Relaxed crystal structures

Pb15CdZr16O48 (Imm2), relaxed in HSE06:
{"group": "Imm2", "cell": {"a": 11.754, "b": 16.483, "c": 11.964}, "sites": [["Pb", "2a", 0, 0, 0], ["Pb", "2a", 0, 0, 0.4931], ["Pb", "2b", 0, 0.5, 0.4973], ["Pb", "4c", 0.2438, 0, 0.7488], ["Pb", "4c", 0.2659, 0, 0.2452], ["Pb", "4d", 0, 0.2352, 0.9919], ["Pb", "4d", 0, 0.2376, 0.4969], ["Pb", "8e", 0.242, 0.2482, 0.2511], ["Cd", "2b", 0, 0.5, 0.0277], ["Zr", "4d", 0, 0.1242, 0.7208], ["Zr", "4d", 0, 0.1251, 0.221], ["Zr", "4d", 0, 0.3735, 0.7186], ["Zr", "4d", 0, 0.3754, 0.2215], ["Zr", "8e", 0.245, 0.3776, 0.9706], ["Zr", "8e", 0.2468, 0.3744, 0.4701], ["O", "2a", 0, 0, 0.2063], ["O", "2a", 0, 0, 0.6845], ["O", "2b", 0, 0.5, 0.2352], ["O", "2b", 0, 0.5, 0.6907], ["O", "4c", 0.2254, 0, 0.439], ["O", "4c", 0.2671, 0, 0.9438], ["O", "4d", 0, 0.2492, 0.706], ["O", "4d", 0, 0.251, 0.181], ["O", "8e", 0.1162, 0.122, 0.0745], ["O", "8e", 0.1177, 0.1296, 0.5744], ["O", "8e", 0.1176, 0.3937, 0.0795], ["O", "8e", 0.1195, 0.3743, 0.5799], ["O", "8e", 0.1295, 0.1406, 0.3288], ["O", "8e", 0.1309, 0.114, 0.8281], ["O", "8e", 0.1331, 0.3598, 0.3277], ["O", "8e", 0.1332, 0.3872, 0.8267], ["O", "8e", 0.2297, 0.2514, 0.9485]]}

Pb15Zr16GeO48 (Imm2), relaxed in HSE06:
{"group": "Imm2", "cell": {"a": 11.752, "b": 16.529, "c": 11.977}, "sites": [["Pb", "2a", 0, 0, 0], ["Pb", "2a", 0, 0, 0.4945], ["Pb", "2b", 0, 0.5, 0.5028], ["Pb", "4c", 0.2422, 0, 0.7503], ["Pb", "4c", 0.2704, 0, 0.2449], ["Pb", "4d", 0, 0.2307, 0.4908], ["Pb", "4d", 0, 0.2336, 0.9927], ["Pb", "8e", 0.2451, 0.2461, 0.2526], ["Zr", "4d", 0, 0.1242, 0.2211], ["Zr", "4d", 0, 0.1244, 0.7206], ["Zr", "4d", 0, 0.3711, 0.2213], ["Zr", "4d", 0, 0.3718, 0.7179], ["Zr", "8e", 0.2427, 0.3777, 0.9711], ["Zr", "8e", 0.2458, 0.3746, 0.4703], ["Ge", "2b", 0, 0.5, 0.0406], ["O", "2a", 0, 0, 0.2052], ["O", "2a", 0, 0, 0.6864], ["O", "2b", 0, 0.5, 0.2008], ["O", "2b", 0, 0.5, 0.6974], ["O", "4c", 0.2315, 0, 0.4381], ["O", "4c", 0.2596, 0, 0.9444], ["O", "4d", 0, 0.2487, 0.7022], ["O", "4d", 0, 0.2505, 0.183], ["O", "8e", 0.1161, 0.1231, 0.0748], ["O", "8e", 0.1169, 0.1276, 0.5724], ["O", "8e", 0.1182, 0.3895, 0.0817], ["O", "8e", 0.1199, 0.379, 0.5813], ["O", "8e", 0.1274, 0.141, 0.3303], ["O", "8e", 0.1304, 0.1162, 0.8279], ["O", "8e", 0.132, 0.3654, 0.329], ["O", "8e", 0.1369, 0.3802, 0.8233], ["O", "8e", 0.234, 0.2508, 0.9494]]}

SrPb15Zr16O48 (Imm2), relaxed in HSE06:
{"group": "Imm2", "cell": {"a": 11.765, "b": 16.518, "c": 11.926}, "sites": [["Sr", "2a", 0, 0, 0], ["Pb", "2a", 0, 0, 0.4822], ["Pb", "2b", 0, 0.5, 0.4822], ["Pb", "2b", 0, 0.5, 0.9777], ["Pb", "4c", 0.2396, 0, 0.2269], ["Pb", "4c", 0.258, 0, 0.7284], ["Pb", "4d", 0, 0.2534, 0.4753], ["Pb", "4d", 0, 0.2592, 0.9821], ["Pb", "8e", 0.2352, 0.247, 0.7289], ["Zr", "4d", 0, 0.1223, 0.761], ["Zr", "4d", 0, 0.1251, 0.2567], ["Zr", "4d", 0, 0.3748, 0.256], ["Zr", "4d", 0, 0.3754, 0.756], ["Zr", "8e", 0.2482, 0.1252, 0.5065], ["Zr", "8e", 0.2486, 0.1249, 0.0054], ["O", "2a", 0, 0, 0.2927], ["O", "2a", 0, 0, 0.7569], ["O", "2b", 0, 0.5, 0.2921], ["O", "2b", 0, 0.5, 0.772], ["O", "4c", 0.2313, 0, 0.5311], ["O", "4c", 0.2723, 0, 0.029], ["O", "4d", 0, 0.2494, 0.266], ["O", "4d", 0, 0.2503, 0.7909], ["O", "8e", 0.1162, 0.3775, 0.9022], ["O", "8e", 0.1171, 0.3684, 0.3998], ["O", "8e", 0.1194, 0.1173, 0.8975], ["O", "8e", 0.1192, 0.129, 0.3966], ["O", "8e", 0.1257, 0.1036, 0.1422], ["O", "8e", 0.1321, 0.1384, 0.6493], ["O", "8e", 0.1317, 0.3878, 0.149], ["O", "8e", 0.133, 0.3629, 0.6504], ["O", "8e", 0.2312, 0.2496, 0.0327]]}

PbZrO3 (Imm2), no spin, relaxed in HSE06:
{"group": "Imm2", "cell": {"a": 11.771, "b": 16.528, "c": 11.967}, "sites": [["Pb", "2a", 0, 0, -0.0078], ["Pb", "2a", 0, 0, 0.4947], ["Pb", "2b", 0, 0.5, 0.5], ["Pb", "2b", 0, 0.5, 0.9943], ["Pb", "4c", 0.2332, 0, 0.2473], ["Pb", "4c", 0.2576, 0, 0.7453], ["Pb", "4d", 0, 0.2613, 0.4971], ["Pb", "4d", 0, 0.2611, 0.9995], ["Pb", "8e", 0.2392, 0.2495, 0.7448], ["Zr", "4d", 0, 0.1248, 0.7754], ["Zr", "4d", 0, 0.1271, 0.276], ["Zr", "4d", 0, 0.3755, 0.2738], ["Zr", "4d", 0, 0.3755, 0.7738], ["Zr", "8e", 0.2472, 0.1251, 0.5243], ["Zr", "8e", 0.2471, 0.1245, 0.0248], ["O", "2a", 0, 0, 0.3032], ["O", "2a", 0, 0, 0.7844], ["O", "2b", 0, 0.5, 0.3098], ["O", "2b", 0, 0.5, 0.7903], ["O", "4c", 0.2357, 0, 0.5506], ["O", "4c", 0.2678, 0, 0.0515], ["O", "4d", 0, 0.2509, 0.29], ["O", "4d", 0, 0.2499, 0.8095], ["O", "8e", 0.1163, 0.3771, 0.9201], ["O", "8e", 0.1164, 0.3704, 0.4207], ["O", "8e", 0.1196, 0.1172, 0.915], ["O", "8e", 0.1192, 0.1246, 0.415], ["O", "8e", 0.1324, 0.1136, 0.1674], ["O", "8e", 0.1325, 0.1368, 0.6673], ["O", "8e", 0.1314, 0.3859, 0.1676], ["O", "8e", 0.1298, 0.361, 0.6663], ["O", "8e", 0.2336, 0.25, 0.0486]]}

Pb15BeZr16O48 (Imm2), relaxed in r2SCAN:
{"group": "Imm2", "cell": {"a": 11.708, "b": 16.485, "c": 11.955}, "sites": [["Pb", "2a", 0, 0, 0], ["Pb", "2a", 0, 0, 0.4945], ["Pb", "2b", 0, 0.5, 0.5014], ["Pb", "4c", 0.2478, 0, 0.7511], ["Pb", "4c", 0.2658, 0, 0.2444], ["Pb", "4d", 0, 0.2278, 0.4881], ["Pb", "4d", 0, 0.2289, 0.9871], ["Pb", "8e", 0.2499, 0.2427, 0.257], ["Be", "2b", 0, 0.5, 0.0971], ["Zr", "4d", 0, 0.1236, 0.7245], ["Zr", "4d", 0, 0.1248, 0.2252], ["Zr", "4d", 0, 0.3711, 0.2256], ["Zr", "4d", 0, 0.3725, 0.7211], ["Zr", "8e", 0.2361, 0.3815, 0.9793], ["Zr", "8e", 0.2457, 0.3737, 0.474], ["O", "2a", 0, 0, 0.219], ["O", "2a", 0, 0, 0.6892], ["O", "2b", 0, 0.5, 0.2349], ["O", "2b", 0, 0.5, 0.6985], ["O", "4c", 0.2221, 0, 0.4374], ["O", "4c", 0.2696, 0, 0.9483], ["O", "4d", 0, 0.2486, 0.7152], ["O", "4d", 0, 0.2517, 0.178], ["O", "8e", 0.11, 0.4129, 0.0845], ["O", "8e", 0.1172, 0.1189, 0.081], ["O", "8e", 0.1198, 0.3756, 0.5859], ["O", "8e", 0.1209, 0.1278, 0.5793], ["O", "8e", 0.126, 0.1447, 0.3381], ["O", "8e", 0.1292, 0.1148, 0.8359], ["O", "8e", 0.1334, 0.3592, 0.3319], ["O", "8e", 0.1383, 0.3828, 0.8278], ["O", "8e", 0.2248, 0.2533, 0.9589]]}

Pb15MgZr16O48 (Imm2), relaxed in HSE06:
{"group": "Imm2", "cell": {"a": 11.729, "b": 16.473, "c": 11.972}, "sites": [["Pb", "2a", 0, 0, 0], ["Pb", "2a", 0, 0, 0.4933], ["Pb", "2b", 0, 0.5, 0.499], ["Pb", "4c", 0.246, 0, 0.7491], ["Pb", "4c", 0.2668, 0, 0.2435], ["Pb", "4d", 0, 0.2319, 0.4928], ["Pb", "4d", 0, 0.2321, 0.9897], ["Pb", "8e", 0.2459, 0.2451, 0.2531], ["Mg", "2b", 0, 0.5, 0.0589], ["Zr", "4d", 0, 0.1238, 0.7214], ["Zr", "4d", 0, 0.1251, 0.2213], ["Zr", "4d", 0, 0.3734, 0.2232], ["Zr", "4d", 0, 0.3726, 0.7173], ["Zr", "8e", 0.2411, 0.3792, 0.9725], ["Zr", "8e", 0.2462, 0.3741, 0.4701], ["O", "2a", 0, 0, 0.2078], ["O", "2a", 0, 0, 0.6856], ["O", "2b", 0, 0.5, 0.2325], ["O", "2b", 0, 0.5, 0.6943], ["O", "4c", 0.2258, 0, 0.4355], ["O", "4c", 0.2662, 0, 0.944], ["O", "4d", 0, 0.2486, 0.7049], ["O", "4d", 0, 0.2516, 0.1787], ["O", "8e", 0.1146, 0.402, 0.079], ["O", "8e", 0.1164, 0.1215, 0.0752], ["O", "8e", 0.1187, 0.128, 0.5741], ["O", "8e", 0.1198, 0.3761, 0.5807], ["O", "8e", 0.1279, 0.1419, 0.3305], ["O", "8e", 0.1302, 0.1153, 0.8295], ["O", "8e", 0.1334, 0.3603, 0.3281], ["O", "8e", 0.1356, 0.3836, 0.8246], ["O", "8e", 0.2291, 0.2522, 0.9516]]}

CaPb15Zr16O48 (Imm2), relaxed in HSE06:
{"group": "Imm2", "cell": {"a": 11.759, "b": 16.476, "c": 11.912}, "sites": [["Ca", "2a", 0, 0, 0], ["Pb", "2a", 0, 0, 0.4944], ["Pb", "2b", 0, 0.5, 0.4936], ["Pb", "2b", 0, 0.5, 0.9882], ["Pb", "4c", 0.2394, 0, 0.2383], ["Pb", "4c", 0.2557, 0, 0.7394], ["Pb", "4d", 0, 0.2542, 0.485], ["Pb", "4d", 0, 0.2648, 0.996], ["Pb", "8e", 0.2376, 0.2481, 0.7379], ["Zr", "4d", 0, 0.122, 0.7718], ["Zr", "4d", 0, 0.1243, 0.2657], ["Zr", "4d", 0, 0.3751, 0.2659], ["Zr", "4d", 0, 0.3748, 0.7656], ["Zr", "8e", 0.2472, 0.1234, 0.0147], ["Zr", "8e", 0.2473, 0.1255, 0.5167], ["O", "2a", 0, 0, 0.3038], ["O", "2a", 0, 0, 0.7529], ["O", "2b", 0, 0.5, 0.3022], ["O", "2b", 0, 0.5, 0.7805], ["O", "4c", 0.2298, 0, 0.5411], ["O", "4c", 0.2789, 0, 0.0424], ["O", "4d", 0, 0.2492, 0.2747], ["O", "4d", 0, 0.2493, 0.8051], ["O", "8e", 0.1159, 0.378, 0.9128], ["O", "8e", 0.1183, 0.1071, 0.9077], ["O", "8e", 0.118, 0.368, 0.4092], ["O", "8e", 0.1194, 0.1296, 0.4059], ["O", "8e", 0.1262, 0.1025, 0.1517], ["O", "8e", 0.1313, 0.3871, 0.1579], ["O", "8e", 0.1327, 0.1399, 0.6597], ["O", "8e", 0.1328, 0.3613, 0.6603], ["O", "8e", 0.2287, 0.2486, 0.0408]]}

Pb15Zr16SnO48 (Imm2), relaxed in HSE06:
{"group": "Imm2", "cell": {"a": 11.768, "b": 16.526, "c": 11.98}, "sites": [["Pb", "2a", 0, 0, 0], ["Pb", "2a", 0, 0, 0.4942], ["Pb", "2b", 0, 0.5, 0.5017], ["Pb", "4c", 0.2425, 0, 0.7497], ["Pb", "4c", 0.2699, 0, 0.2452], ["Pb", "4d", 0, 0.2335, 0.493], ["Pb", "4d", 0, 0.2355, 0.9937], ["Pb", "8e", 0.2431, 0.2476, 0.2511], ["Zr", "4d", 0, 0.1244, 0.2206], ["Zr", "4d", 0, 0.1244, 0.7204], ["Zr", "4d", 0, 0.372, 0.7178], ["Zr", "4d", 0, 0.3731, 0.2209], ["Zr", "8e", 0.245, 0.3765, 0.9698], ["Zr", "8e", 0.2462, 0.3748, 0.4699], ["Sn", "2b", 0, 0.5, 0.0199], ["O", "2a", 0, 0, 0.2041], ["O", "2a", 0, 0, 0.6853], ["O", "2b", 0, 0.5, 0.2042], ["O", "2b", 0, 0.5, 0.6955], ["O", "4c", 0.2325, 0, 0.4391], ["O", "4c", 0.2607, 0, 0.9436], ["O", "4d", 0, 0.2487, 0.7014], ["O", "4d", 0, 0.2506, 0.1835], ["O", "8e", 0.1161, 0.1232, 0.0743], ["O", "8e", 0.1165, 0.1282, 0.5722], ["O", "8e", 0.119, 0.3867, 0.08], ["O", "8e", 0.1195, 0.3781, 0.5801], ["O", "8e", 0.128, 0.1403, 0.3292], ["O", "8e", 0.1308, 0.1157, 0.8269], ["O", "8e", 0.1323, 0.3648, 0.328], ["O", "8e", 0.1362, 0.3809, 0.8232], ["O", "8e", 0.2347, 0.2503, 0.9479]]}

Pb15ZnZr16O48 (Imm2), relaxed in HSE06:
{"group": "Imm2", "cell": {"a": 11.728, "b": 16.472, "c": 11.972}, "sites": [["Pb", "2a", 0, 0, 0], ["Pb", "2a", 0, 0, 0.493], ["Pb", "2b", 0, 0.5, 0.4984], ["Pb", "4c", 0.2452, 0, 0.749], ["Pb", "4c", 0.2677, 0, 0.2425], ["Pb", "4d", 0, 0.2317, 0.4918], ["Pb", "4d", 0, 0.2322, 0.9897], ["Pb", "8e", 0.2461, 0.2451, 0.2528], ["Zn", "2b", 0, 0.5, 0.061], ["Zr", "4d", 0, 0.1239, 0.721], ["Zr", "4d", 0, 0.1251, 0.2211], ["Zr", "4d", 0, 0.3726, 0.7171], ["Zr", "4d", 0, 0.3735, 0.2236], ["Zr", "8e", 0.2412, 0.3794, 0.9717], ["Zr", "8e", 0.2462, 0.374, 0.4699], ["O", "2a", 0, 0, 0.2077], ["O", "2a", 0, 0, 0.6854], ["O", "2b", 0, 0.5, 0.2386], ["O", "2b", 0, 0.5, 0.6948], ["O", "4c", 0.2255, 0, 0.4347], ["O", "4c", 0.2661, 0, 0.9437], ["O", "4d", 0, 0.2486, 0.7045], ["O", "4d", 0, 0.2517, 0.1786], ["O", "8e", 0.1149, 0.402, 0.0797], ["O", "8e", 0.1164, 0.1215, 0.0751], ["O", "8e", 0.1188, 0.1278, 0.5736], ["O", "8e", 0.1198, 0.3762, 0.5805], ["O", "8e", 0.1276, 0.1421, 0.3307], ["O", "8e", 0.1302, 0.1153, 0.8292], ["O", "8e", 0.1333, 0.3596, 0.3283], ["O", "8e", 0.1362, 0.3829, 0.8237], ["O", "8e", 0.2288, 0.2524, 0.9517]]}
